Relaxed structures: Pnma Sb2S3(100) on F-43m AlP(110)

1 cell of Sb2S3(100) on 2 of AlP(110), with [010] along [1-10]; the film is strained by +0.6% and −2.6% in the plane and +0.5% along its normal. The learned potential PET-MAD placed the film on the substrate, for up to three pairs of terminations. DFT then relaxed up to 6 Å on each side of the interface, with the rest of the substrate held and the rest of the film rigid, and the same atoms of each slab alone.

The strained slab of Pnma Sb2S3(100) alone (24 S and 16 Sb atoms), relaxed in r2SCAN+rVV10:
40
Lattice="3.8633 0 0 0 10.9272 0 0 0 35.84" pbc="T T F"
S 3.852 0.966 6.882
Sb 1.92 10.277 7.593
S 1.919 3.796 7.672
S 3.854 8.432 8.774
Sb 3.85 2.688 8.864
Sb 1.924 6.332 9.602
S 1.921 0.255 9.86
S 3.855 4.999 10.66
Sb 3.847 9.488 11.001
S 1.923 7.732 11.68
S 3.857 2.295 12.686
Sb 1.928 4.005 13.33
S 1.929 10.508 13.621
S 3.858 5.746 14.492
Sb 3.861 0.815 14.757
Sb 1.927 7.963 15.326
S 1.928 3.006 15.596
S 3.86 9.169 16.481
Sb 3.861 4.762 16.767
S 1.927 6.471 17.397
S 3.86 0.996 18.443
Sb 1.926 10.22 19.089
S 1.925 3.718 19.378
S 3.859 8.479 20.25
Sb 3.857 2.486 20.51
Sb 1.927 6.274 21.09
S 1.927 0.293 21.355
S 3.858 5.057 22.229
Sb 3.858 9.47 22.516
S 1.928 7.76 23.159
S 3.856 2.272 24.159
Sb 1.925 4.027 24.842
S 1.927 10.459 25.187
S 0.001 5.719 25.986
Sb 3.859 0.877 26.244
Sb 1.931 8.162 26.964
S 1.928 2.963 27.067
S 3.863 9.259 28.17
Sb 3.86 4.821 28.258
S 1.928 6.432 28.958
